Relaxed surfaces of Zr13Mg4O30 (P-1)

Miller indices refer to the conventional cell with roughly a = 8.0 Å, b = 8.0 Å, c = 9.4 Å, alpha = 75.2°, beta = 86.9°, gamma = 107.0°. A slab's termination, or an adsorbate's site, needn't be the most stable one. Unless it was free, the lattice is the bulk crystal's, which may come from another functional.

A (1-11) slab (12 Mg, 90 O and 39 Zr atoms), relaxed in r2SCAN:
141
Lattice="9.4426 0 0 -2.035 11.708 0 0 0 30.7368" pbc="T T F"
O 4.12 10.842 7.652
O 6.852 9.036 8.021
O 3.953 0.302 8.328
O 5.44 3.41 8.316
Zr 5.608 1.466 8.508
O 1.057 1.723 8.469
O 0.573 9.679 8.495
Zr 2.668 9.819 8.745
Zr 5.87 10.705 8.663
Zr 2.009 0.131 8.832
O 3.031 7.925 8.936
Zr -1.04 8.539 9.206
O 7.361 0.93 9.29
O 0.023 6.789 9.265
O 8.795 3.635 9.474
O 2.688 3.833 9.682
O -1.69 10.81 9.709
Mg 4.936 7.704 9.825
Mg 2.068 6.291 9.867
O 4.858 9.763 10.021
Zr 4.61 3.992 10.091
O 6.937 7.21 10.22
Zr 1.006 2.84 10.265
Zr 8.356 5.337 10.331
O 5.007 1.915 10.364
O 4.202 5.985 10.387
O 2.239 0.743 10.685
O 2.383 10.281 10.715
Mg 7.217 1.856 11.144
O 0.721 4.935 11.18
O -0.688 8.925 11.235
O 6.834 4.007 11.292
Mg 4.104 0.487 11.441
O 9.169 1.425 11.557
O 2.108 7.066 11.784
Zr -1.309 11.275 11.825
O 4.966 8.01 11.914
Zr 1.285 9.069 12.029
O 6.162 0.32 12.066
O 4.312 4.232 12.206
Zr 4.53 10.1 12.168
O 8.192 6.149 12.316
Zr 7.008 7.825 12.3
O 1.641 2.822 12.426
O 6.614 9.936 12.412
Zr 3.93 6.269 12.549
O 0.46 10.793 12.739
Zr 0.668 5.855 13.119
O 4.015 1.286 13.224
O 2.901 9.472 13.237
Zr 6.878 4.272 13.387
O 5.864 6.141 13.35
O 7.357 2.181 13.503
O 0.447 7.922 13.457
Zr 3.252 3.15 13.587
Zr 0.106 2.178 13.689
O -0.51 4.184 13.724
O 0.374 0.173 13.837
O 2.55 5.213 13.906
Zr 5.781 0.927 14.152
O 4.853 10.772 14.302
O 5.179 3.237 14.541
O 3.964 7.425 14.514
O 7.292 8.105 14.489
Mg 0.426 11.695 14.601
Mg 6.833 10.307 14.831
O 2.076 2.166 14.944
O 0.314 6.138 15.234
Zr 3.483 9.374 15.306
O 2.329 11.281 15.294
O 6.899 5.004 15.443
Zr 5.745 6.911 15.431
Zr -0.107 8.143 15.368
O -0.529 10.147 15.503
O -0.256 2.411 15.793
Mg 2.395 5.978 15.906
Mg -0.64 4.59 16.135
O 6.084 1.34 16.196
O 1.936 8.18 16.247
O 5.264 8.86 16.223
O 4.374 5.513 16.434
Zr 5.481 3.65 16.585
O 6.678 11.072 16.83
O 1.446 4.404 16.9
O 2.33 0.393 17.012
Zr 1.714 2.399 17.048
Zr 8.011 1.427 17.15
O 3.906 2.396 17.234
Zr 4.385 0.305 17.35
O -0.662 8.363 17.28
O 3.364 10.144 17.387
O 7.248 3.292 17.513
O 6.326 6.813 17.5
Zr -0.883 10.43 17.618
O -0.675 5.492 17.998
Zr 5.298 10.016 18.188
O 0.18 1.755 18.311
O 2.614 6.349 18.324
Zr 2.219 8.46 18.437
O 1.036 10.137 18.421
O 6.951 0.345 18.531
Zr 4.698 6.186 18.569
O 5.1 4.257 18.671
Zr 7.943 7.216 18.708
O 4.261 8.275 18.823
Zr 1.094 5.01 18.912
O 7.119 9.219 18.953
O 2.093 3.153 19.179
Mg 7.159 4.09 19.296
O 4.428 0.571 19.445
O 0.473 7.36 19.502
Mg 4.046 2.721 19.593
O -0.935 11.351 19.557
O 6.845 6.004 20.021
O -0.418 3.834 20.051
O 6.256 2.662 20.372
O 5.026 10.3 20.35
Zr 0.871 10.948 20.406
Zr 0.814 1.737 20.472
O 2.291 9.075 20.517
Zr 6.653 0.585 20.646
O 4.37 6.522 20.716
Mg 4.292 8.581 20.912
Mg 7.16 9.994 20.87
O 1.476 5.475 21.027
O 8.574 0.744 21.054
O 2.468 0.942 21.263
O 3.902 3.648 21.447
Zr 0.826 7.746 21.531
O -0.238 9.496 21.472
O 6.197 8.36 21.801
Zr -0.189 4.446 21.905
Zr 6.56 6.466 21.991
Zr 3.358 5.58 22.074
Zr 5.655 3.111 22.229
O -0.788 6.606 22.242
O 0.764 2.854 22.268
O 5.823 1.167 22.421
O 7.31 4.276 22.408
O 2.376 7.249 22.716
O 5.108 5.443 23.084
